Relaxed structures: F-43m ZnS(110) on Pm-3m KMgF3(100)

3 cells of ZnS(110) on 4 of KMgF3(100), with [001] along [011]; the film is strained by +4.0% and −1.9% in the plane and −1.3% along its normal. The learned potential PET-MAD placed the film on the substrate, for up to three pairs of terminations. DFT then relaxed up to 6 Å on each side of the interface, with the rest of the substrate held and the rest of the film rigid, and the same atoms of each slab alone.

The interface (60 F, 20 K, 20 Mg, 30 S and 30 Zn atoms), relaxed in r2SCAN+rVV10:
160
Lattice="3.95 3.95 0 -7.9 7.9 0 0 0 50.4" pbc="T T F"
F 1.971 1.975 6.543
F -1.979 5.925 6.543
F 1.971 5.925 6.543
F -1.979 9.875 6.543
K -0.001 3.949 6.618
K 3.949 3.949 6.618
K -3.951 7.899 6.618
K -0.001 7.899 6.618
F -0.002 1.975 8.537
Mg 1.972 1.975 8.522
F -1.976 3.95 8.539
F 1.974 3.95 8.539
F -3.952 5.925 8.537
Mg -1.978 5.925 8.522
F -0.002 5.925 8.537
Mg 1.972 5.925 8.522
F -5.926 7.9 8.539
F -1.976 7.9 8.539
F -3.952 9.875 8.537
Mg -1.978 9.875 8.522
F 1.973 1.975 10.515
K -0.003 3.946 10.527
K 3.947 3.946 10.527
F -1.977 5.925 10.515
F 1.973 5.925 10.515
K -3.953 7.896 10.527
K -0.003 7.896 10.527
F -1.977 9.875 10.515
Mg -1.975 1.975 12.501
F 0 1.975 12.501
Mg 1.975 1.975 12.501
F -1.975 3.95 12.501
F 1.975 3.95 12.501
Mg -5.925 5.925 12.501
F -3.95 5.925 12.501
Mg -1.975 5.925 12.501
F 0 5.925 12.501
F -5.925 7.9 12.501
F -1.975 7.9 12.501
F -3.95 9.875 12.501
K 0 0 14.476
F -1.975 1.975 14.476
F 1.975 1.975 14.476
K -3.95 3.95 14.476
K 0 3.95 14.476
F -5.925 5.925 14.476
F -1.975 5.925 14.476
K -3.95 7.9 14.476
Mg -1.975 1.975 16.451
F 0 1.975 16.451
Mg 1.975 1.975 16.451
F -1.975 3.95 16.451
F 1.975 3.95 16.451
Mg -5.925 5.925 16.451
F -3.95 5.925 16.451
Mg -1.975 5.925 16.451
F 0 5.925 16.451
F -5.925 7.9 16.451
F -1.975 7.9 16.451
F -3.95 9.875 16.451
K 0 0 18.426
F -1.975 1.975 18.426
F 1.975 1.975 18.426
K -3.95 3.95 18.426
K 0 3.95 18.426
F -5.925 5.925 18.426
F -1.975 5.925 18.426
K -3.95 7.9 18.426
F -3.94 5.918 20.349
F -5.935 7.91 20.349
F -0.01 1.984 20.392
Mg 1.957 1.974 20.421
F -1.968 3.941 20.391
Mg -5.921 5.93 20.371
Mg -1.976 5.908 20.42
F -1.97 7.887 20.425
F -3.964 9.879 20.424
Mg -1.963 1.988 20.451
F 1.97 3.963 20.478
F 0.013 5.919 20.477
F -5.837 6.018 22.282
K -3.96 7.891 22.341
F 1.823 1.913 22.414
K 3.937 3.95 22.406
F -2.036 5.774 22.412
K 0.003 7.888 22.407
F -1.849 2.102 22.542
K 0.022 3.973 22.45
F -1.99 7.951 24.071
F -3.9 9.86 24.075
Mg -1.976 9.875 24.192
F 1.987 3.897 24.258
F -0.054 5.941 24.256
F -3.987 5.92 24.4
Mg -2.022 6.037 24.378
F -5.932 7.863 24.408
Mg -5.815 9.83 24.381
Mg 1.885 5.838 24.548
F -0.017 1.896 25.029
F -2.064 3.94 25.027
S 0.487 4.451 26.894
S -2.283 6.859 26.885
S -5.004 9.583 26.887
Zn 0.666 2.207 27.082
Zn -1.757 4.629 27.083
Zn -4.409 7.457 27.269
S -5.644 6.223 28.736
Zn -1.285 7.862 28.709
Zn -4.003 10.584 28.71
S -0.345 1.028 28.768
S -2.939 3.622 28.768
Zn 1.297 5.264 28.843
S -2.31 6.939 30.622
Zn -4.632 7.238 30.633
S -4.93 9.56 30.622
Zn 0.666 1.974 30.651
S 0.306 4.276 30.682
Zn -1.996 4.635 30.651
S -0.338 0.999 32.512
S -2.971 3.633 32.512
Zn 1.302 5.272 32.511
S -5.605 6.266 32.512
Zn -1.332 7.906 32.511
Zn -3.965 10.539 32.511
Zn 0.643 1.981 34.386
S 0.32 4.291 34.386
Zn -1.99 4.614 34.386
S -2.313 6.924 34.386
Zn -4.623 7.247 34.386
S -4.946 9.558 34.386
S -0.338 0.999 36.261
S -2.971 3.633 36.261
Zn 1.302 5.272 36.26
S -5.605 6.266 36.261
Zn -1.332 7.906 36.26
Zn -3.965 10.539 36.26
Zn 0.643 1.981 38.135
S 0.32 4.291 38.135
Zn -1.99 4.614 38.135
S -2.313 6.924 38.135
Zn -4.623 7.247 38.135
S -4.946 9.558 38.135
S -0.323 1.012 40.028
S -2.956 3.645 40.028
Zn 1.313 5.281 39.979
S -5.589 6.279 40.028
Zn -1.32 7.914 39.979
Zn -3.954 10.547 39.979
S 0.324 4.29 41.867
S -2.309 6.924 41.867
S -4.942 9.557 41.867
Zn 0.646 1.979 41.967
Zn -1.987 4.613 41.967
Zn -4.621 7.246 41.967
Zn 1.577 5.544 43.29
Zn -1.056 8.177 43.29
Zn -3.689 10.81 43.29
S -0.279 1.053 43.866
S -2.912 3.686 43.866
S -5.545 6.32 43.866

The strained slab of F-43m ZnS(110) alone (30 S and 30 Zn atoms), relaxed in r2SCAN+rVV10:
60
Lattice="3.95 3.95 0 -7.9 7.9 0 0 0 30.24" pbc="T T F"
S 0.373 4.346 6.578
S -2.26 6.979 6.578
S -4.893 9.613 6.578
Zn 0.913 2.253 7.154
Zn -1.72 4.886 7.153
Zn -4.353 7.52 7.153
Zn 1.298 5.272 8.476
Zn -1.335 7.905 8.476
Zn -3.968 10.539 8.476
S -0.34 0.999 8.577
S -2.973 3.633 8.577
S -5.607 6.266 8.577
S 0.33 4.304 10.417
S -2.304 6.938 10.417
S -4.937 9.571 10.417
Zn 0.649 1.99 10.462
Zn -1.984 4.624 10.462
Zn -4.618 7.257 10.462
S -0.344 1 12.308
S -2.977 3.633 12.308
Zn 1.295 5.273 12.308
S -5.611 6.267 12.308
Zn -1.338 7.906 12.308
Zn -3.971 10.54 12.308
Zn 0.637 1.981 14.182
S 0.314 4.292 14.183
Zn -1.996 4.615 14.182
S -2.319 6.925 14.183
Zn -4.63 7.248 14.182
S -4.952 9.558 14.183
S -0.344 1 16.057
S -2.977 3.633 16.057
Zn 1.295 5.273 16.057
S -5.611 6.267 16.057
Zn -1.338 7.906 16.057
Zn -3.971 10.54 16.057
Zn 0.637 1.981 17.931
S 0.314 4.292 17.932
Zn -1.996 4.615 17.931
S -2.319 6.925 17.932
Zn -4.63 7.248 17.931
S -4.952 9.558 17.932
S -0.329 1.013 19.824
S -2.962 3.646 19.824
Zn 1.307 5.282 19.776
S -5.595 6.279 19.824
Zn -1.326 7.915 19.776
Zn -3.96 10.548 19.776
S 0.318 4.291 21.664
S -2.315 6.924 21.664
S -4.949 9.558 21.664
Zn 0.64 1.98 21.763
Zn -1.994 4.613 21.763
Zn -4.627 7.247 21.763
Zn 1.571 5.544 23.086
Zn -1.062 8.178 23.086
Zn -3.695 10.811 23.086
S -0.285 1.054 23.662
S -2.918 3.687 23.662
S -5.552 6.32 23.662

The interface (60 F, 20 K, 20 Mg, 30 S and 30 Zn atoms), relaxed in r2SCAN+rVV10:
160
Lattice="3.95 3.95 0 -7.9 7.9 0 0 0 51.2" pbc="T T F"
F -0.003 1.976 6.669
F -1.984 3.95 6.669
F 1.966 3.95 6.669
F -3.953 5.926 6.669
F -0.003 5.926 6.669
F -5.934 7.899 6.669
F -1.984 7.899 6.669
F -3.953 9.876 6.669
Mg 1.971 1.976 6.778
Mg -1.979 5.926 6.778
Mg 1.971 5.926 6.778
Mg -1.979 9.876 6.778
F 1.974 1.975 8.717
K -0.003 3.949 8.663
K 3.947 3.949 8.663
F -1.976 5.925 8.717
F 1.974 5.925 8.717
K -3.953 7.899 8.663
K -0.003 7.899 8.663
F -1.976 9.875 8.717
Mg -1.974 1.976 10.698
F -0.002 1.975 10.69
Mg 1.976 1.976 10.698
F -1.979 3.951 10.691
F 1.971 3.95 10.691
Mg -5.924 5.926 10.698
F -3.952 5.925 10.69
Mg -1.974 5.926 10.698
F -0.002 5.925 10.69
F -5.929 7.901 10.691
F -1.979 7.901 10.691
F -3.952 9.875 10.69
K 0 0 12.679
F -1.975 1.975 12.679
F 1.975 1.975 12.679
K -3.95 3.95 12.679
K 0 3.95 12.679
F -5.925 5.925 12.679
F -1.975 5.925 12.679
K -3.95 7.9 12.679
Mg -1.975 1.975 14.654
F 0 1.975 14.654
Mg 1.975 1.975 14.654
F -1.975 3.95 14.654
F 1.975 3.95 14.654
Mg -5.925 5.925 14.654
F -3.95 5.925 14.654
Mg -1.975 5.925 14.654
F 0 5.925 14.654
F -5.925 7.9 14.654
F -1.975 7.9 14.654
F -3.95 9.875 14.654
K 0 0 16.629
F -1.975 1.975 16.629
F 1.975 1.975 16.629
K -3.95 3.95 16.629
K 0 3.95 16.629
F -5.925 5.925 16.629
F -1.975 5.925 16.629
K -3.95 7.9 16.629
Mg -1.975 1.975 18.604
F 0 1.975 18.604
Mg 1.975 1.975 18.604
F -1.975 3.95 18.604
F 1.975 3.95 18.604
Mg -5.925 5.925 18.604
F -3.95 5.925 18.604
Mg -1.975 5.925 18.604
F 0 5.925 18.604
F -5.925 7.9 18.604
F -1.975 7.9 18.604
F -3.95 9.875 18.604
F 1.98 1.983 20.604
K -3.949 3.949 20.578
K 0.005 3.946 20.581
K 3.949 3.95 20.592
F -1.965 5.93 20.581
F 1.98 5.907 20.594
K -3.953 7.904 20.577
F -1.992 9.879 20.59
F -1.97 3.951 22.528
F -3.948 5.929 22.517
Mg -1.97 1.979 22.595
F 0.006 1.972 22.578
F 1.979 3.943 22.612
Mg -5.92 5.928 22.586
Mg -1.978 5.922 22.573
F 0.001 5.922 22.564
F -5.929 7.904 22.566
F -1.974 7.9 22.556
Mg -5.929 9.868 22.62
F -3.955 9.876 22.602
K -3.932 7.89 24.436
K -0.004 3.972 24.451
F -5.862 5.94 24.541
F -2.019 5.896 24.544
K -0.002 7.9 24.479
K -3.964 11.826 24.549
F -1.963 2.034 24.553
F -5.95 9.826 24.64
S 1.689 4.129 27.417
S -3.566 9.374 27.417
S -0.915 6.767 27.474
Zn -5.705 9.889 27.848
Zn -0.402 4.662 28.031
Zn -3.026 7.277 28.008
Zn 2.629 5.033 29.324
Zn -2.655 10.314 29.32
S -1.642 3.399 29.442
S -4.288 6.044 29.434
Zn 0.005 7.691 29.367
S -6.912 8.675 29.376
S 1.664 4.073 31.264
Zn -0.645 4.398 31.32
S -0.979 6.708 31.281
Zn -3.291 7.04 31.316
S -3.612 9.35 31.263
Zn -5.931 9.654 31.285
S -1.646 3.407 33.158
Zn 2.627 5.047 33.158
S -4.279 6.041 33.158
Zn -0.006 7.68 33.158
S -6.913 8.674 33.158
Zn -2.64 10.313 33.158
S 1.646 4.066 35.032
Zn -0.665 4.388 35.032
S -0.988 6.699 35.032
Zn -3.298 7.022 35.032
S -3.621 9.332 35.032
Zn -5.931 9.655 35.032
S -1.646 3.407 36.907
Zn 2.627 5.047 36.907
S -4.279 6.041 36.907
Zn -0.006 7.68 36.907
S -6.913 8.674 36.907
Zn -2.64 10.313 36.907
S 1.646 4.066 38.781
Zn -0.665 4.388 38.781
S -0.988 6.699 38.781
Zn -3.298 7.022 38.781
S -3.621 9.332 38.781
Zn -5.931 9.655 38.781
Zn 2.638 5.055 40.625
Zn 0.005 7.689 40.625
Zn -2.628 10.322 40.625
S -1.631 3.42 40.674
S -4.264 6.053 40.674
S -6.897 8.686 40.674
S 1.65 4.065 42.513
S -0.984 6.698 42.513
S -3.617 9.332 42.513
Zn -0.662 4.387 42.613
Zn -3.296 7.021 42.613
Zn -5.929 9.654 42.613
Zn -1.047 1.368 43.936
Zn -3.681 4.001 43.936
Zn -6.314 6.635 43.936
S -1.587 3.461 44.512
S -4.22 6.094 44.512
S -6.853 8.728 44.512
